Relaxed structures: Im-3m Na(110) on P6/mmm AlB2(0001)

5 cells of Na(110) on 8 of AlB2(0001), with [1-10] along [11-20]; the film is strained by +1.0% and −1.0% in the plane and +0.5% along its normal. The learned potential PET-MAD placed the film on the substrate, for up to three pairs of terminations. DFT then relaxed up to 6 Å on each side of the interface, with the rest of the substrate held and the rest of the film rigid, and the same atoms of each slab alone.

The interface (Al32B64Na20), relaxed in r2SCAN+rVV10:
116
Lattice="-5.9766 0 0 2.9883 -10.3518 0 0 0 35.84" pbc="T T F"
Al -2.984 -10.343 6.669
Al 0.004 -10.343 6.669
Al -1.49 -7.755 6.669
Al 1.499 -7.755 6.669
Al -2.984 -5.167 6.669
Al 0.004 -5.167 6.669
Al -4.478 -2.579 6.669
Al -1.49 -2.579 6.669
B -1.487 -9.486 8.451
B 1.501 -9.486 8.451
B -2.983 -8.623 8.451
B 0.005 -8.623 8.451
B -2.982 -6.898 8.451
B 0.007 -6.898 8.451
B -1.489 -6.035 8.451
B 1.499 -6.035 8.451
B -4.476 -4.31 8.451
B -1.488 -4.31 8.451
B -2.983 -3.447 8.451
B 0.005 -3.447 8.451
B -2.982 -1.722 8.451
B 0.007 -1.722 8.451
B -4.478 -0.859 8.451
B -1.489 -0.859 8.451
Al -0.001 -10.348 10.04
Al 2.987 -10.348 10.04
Al -1.495 -7.76 10.04
Al 1.493 -7.76 10.04
Al -2.99 -5.172 10.04
Al -0.001 -5.172 10.04
Al -4.484 -2.584 10.04
Al -1.495 -2.584 10.04
B -1.494 -9.489 11.665
B 1.494 -9.489 11.665
B -2.988 -8.627 11.665
B 0 -8.627 11.665
B -2.988 -6.901 11.665
B 0 -6.901 11.665
B -1.494 -6.039 11.665
B 1.494 -6.039 11.665
B -4.482 -4.313 11.665
B -1.494 -4.313 11.665
B -2.988 -3.451 11.665
B 0 -3.451 11.665
B -2.988 -1.725 11.665
B 0 -1.725 11.665
B -4.482 -0.863 11.665
B -1.494 -0.863 11.665
Al -1.494 -7.764 13.298
Al 1.494 -7.764 13.298
Al -2.988 -5.176 13.298
Al 0 -5.176 13.298
Al -4.482 -2.588 13.298
Al -1.494 -2.588 13.298
Al -2.988 0 13.298
Al 0 0 13.298
B -1.495 -9.491 14.902
B 1.493 -9.492 14.899
B -2.989 -8.63 14.899
B -0.001 -8.629 14.895
B -2.989 -6.903 14.888
B -0.001 -6.904 14.885
B -1.494 -6.042 14.879
B 1.493 -6.042 14.883
B -4.483 -4.315 14.883
B -1.495 -4.315 14.879
B -2.989 -3.453 14.887
B -0.001 -3.454 14.886
B -2.989 -1.727 14.899
B -0.001 -1.727 14.896
B -4.484 -0.865 14.899
B -1.495 -0.865 14.902
Al -1.503 -7.783 16.631
Al 1.493 -7.777 16.627
Al -2.994 -5.182 16.607
Al 0.001 -5.181 16.603
Al -4.484 -2.586 16.626
Al -1.504 -2.581 16.631
Al -2.995 -0.008 16.642
Al -0.007 -0.004 16.642
B -1.481 -6.044 18.034
B -1.503 -4.32 18.033
B 0.002 -3.465 18.049
B -1.512 -9.49 18.103
B 1.474 -9.488 18.116
B -2.981 -8.623 18.104
B 0.001 -8.624 18.1
B -3.001 -6.899 18.087
B -0.02 -6.899 18.051
B 1.503 -6.041 18.062
B -4.498 -4.322 18.061
B -2.978 -3.467 18.088
B -3.006 -1.742 18.105
B -0.023 -1.74 18.101
B -4.479 -0.877 18.115
B -1.489 -0.874 18.105
Na -2.972 -10.23 20.219
Na -2.97 -0.134 20.22
Na 1.188 -7.405 20.273
Na -2.328 -5.187 20.289
Na -4.776 -2.955 20.272
Na -1.753 -7.374 23.164
Na -1.754 -2.99 23.161
Na 1.226 -5.184 23.371
Na 1.248 -9.332 23.486
Na -4.722 -1.034 23.486
Na -1.776 -9.323 26.43
Na 1.212 -7.253 26.43
Na -1.776 -5.183 26.43
Na -4.765 -3.112 26.43
Na -1.776 -1.042 26.43
Na 1.224 -9.327 29.323
Na -1.765 -7.256 29.323
Na 1.224 -5.186 29.323
Na -1.765 -3.116 29.323
Na -4.753 -1.045 29.323

The strained slab of Im-3m Na(110) alone (Na20), relaxed in r2SCAN+rVV10:
20
Lattice="-5.9766 0 0 2.9883 -10.3518 0 0 0 22.4" pbc="T T F"
Na -1.768 -9.324 6.84
Na 1.22 -7.253 6.84
Na -1.768 -5.183 6.84
Na -4.756 -3.112 6.84
Na -1.768 -1.042 6.84
Na 1.208 -9.32 9.732
Na -1.78 -7.249 9.732
Na 1.208 -5.179 9.732
Na -1.78 -3.109 9.732
Na -4.768 -1.038 9.732
Na -1.781 -9.318 12.667
Na 1.207 -7.247 12.667
Na -1.781 -5.177 12.667
Na -4.769 -3.106 12.667
Na -1.781 -1.036 12.667
Na 1.219 -9.321 15.56
Na -1.769 -7.251 15.56
Na 1.219 -5.181 15.56
Na -1.769 -3.11 15.56
Na -4.758 -1.04 15.56

The interface (Al32B64Na20), relaxed in r2SCAN+rVV10:
116
Lattice="-5.9766 0 0 2.9883 -10.3518 0 0 0 36" pbc="T T F"
B -1.481 -9.478 6.54
B 1.507 -9.478 6.54
B -2.975 -8.615 6.539
B 0.013 -8.615 6.539
B -2.975 -6.89 6.54
B 0.013 -6.89 6.54
B -1.481 -6.027 6.539
B 1.507 -6.027 6.539
B -4.469 -4.302 6.54
B -1.481 -4.302 6.54
B -2.975 -3.439 6.539
B 0.013 -3.439 6.539
B -2.975 -1.714 6.54
B 0.013 -1.714 6.54
B -4.47 -0.851 6.539
B -1.481 -0.851 6.539
Al -2.977 -10.342 8.045
Al 0.012 -10.342 8.045
Al -1.482 -7.754 8.045
Al 1.506 -7.754 8.045
Al -2.976 -5.166 8.045
Al 0.012 -5.166 8.045
Al -4.471 -2.578 8.045
Al -1.482 -2.578 8.045
B -1.485 -9.489 9.789
B 1.503 -9.489 9.789
B -2.98 -8.626 9.789
B 0.008 -8.626 9.789
B -2.98 -6.901 9.789
B 0.009 -6.901 9.789
B -1.486 -6.038 9.789
B 1.502 -6.038 9.789
B -4.474 -4.313 9.789
B -1.485 -4.313 9.789
B -2.98 -3.45 9.789
B 0.008 -3.45 9.789
B -2.98 -1.725 9.789
B 0.009 -1.725 9.789
B -4.474 -0.862 9.789
B -1.486 -0.862 9.789
Al -1.494 -7.764 11.389
Al 1.494 -7.764 11.389
Al -2.988 -5.176 11.389
Al 0 -5.176 11.389
Al -4.482 -2.588 11.389
Al -1.494 -2.588 11.389
Al -2.988 0 11.389
Al 0 0 11.389
B -1.494 -9.489 13.021
B 1.494 -9.489 13.021
B -2.988 -8.627 13.021
B 0 -8.627 13.021
B -2.988 -6.901 13.021
B 0 -6.901 13.021
B -1.494 -6.039 13.021
B 1.494 -6.039 13.021
B -4.482 -4.313 13.021
B -1.494 -4.313 13.021
B -2.988 -3.451 13.021
B 0 -3.451 13.021
B -2.988 -1.725 13.021
B 0 -1.725 13.021
B -4.482 -0.863 13.021
B -1.494 -0.863 13.021
Al -1.496 -7.764 14.666
Al 1.494 -7.765 14.667
Al -2.991 -5.178 14.664
Al -0.001 -5.175 14.663
Al -4.484 -2.588 14.666
Al -1.494 -2.588 14.667
Al -2.99 0 14.659
Al -0.002 0 14.671
B -1.498 -9.488 16.266
B 1.494 -9.488 16.267
B -2.99 -8.629 16.279
B -0.001 -8.626 16.263
B -2.991 -6.904 16.272
B -0.002 -6.899 16.265
B -1.495 -6.041 16.264
B 1.491 -6.041 16.264
B -4.483 -4.312 16.263
B -1.497 -4.312 16.264
B -2.989 -3.455 16.266
B -0.002 -3.449 16.269
B -2.99 -1.727 16.262
B -0.002 -1.724 16.278
B -4.487 -0.866 16.266
B -1.494 -0.865 16.268
Al -2.998 -0.004 17.899
Al 2.983 -10.346 18.027
Al -1.466 -7.758 17.983
Al 1.475 -7.767 17.991
Al -2.996 -5.225 17.962
Al -0.006 -5.13 17.952
Al -4.46 -2.594 17.982
Al -1.51 -2.587 17.989
Na -2.926 -8.296 20.686
Na 0.072 -6.331 20.7
Na -2.917 -3.94 20.694
Na 0.062 -1.958 20.682
Na 0.088 -10.284 20.822
Na -2.895 -6.158 23.632
Na 0.091 -4.094 23.629
Na -2.895 -10.301 23.682
Na 0.093 -8.221 23.732
Na -2.896 -2.028 23.724
Na 0.078 -10.3 26.728
Na -2.91 -8.23 26.728
Na 0.078 -6.159 26.728
Na -2.91 -4.089 26.728
Na 0.078 -2.018 26.728
Na -2.898 -10.304 29.621
Na 0.09 -8.233 29.621
Na -2.898 -6.163 29.621
Na 0.09 -4.093 29.621
Na -2.898 -2.022 29.621
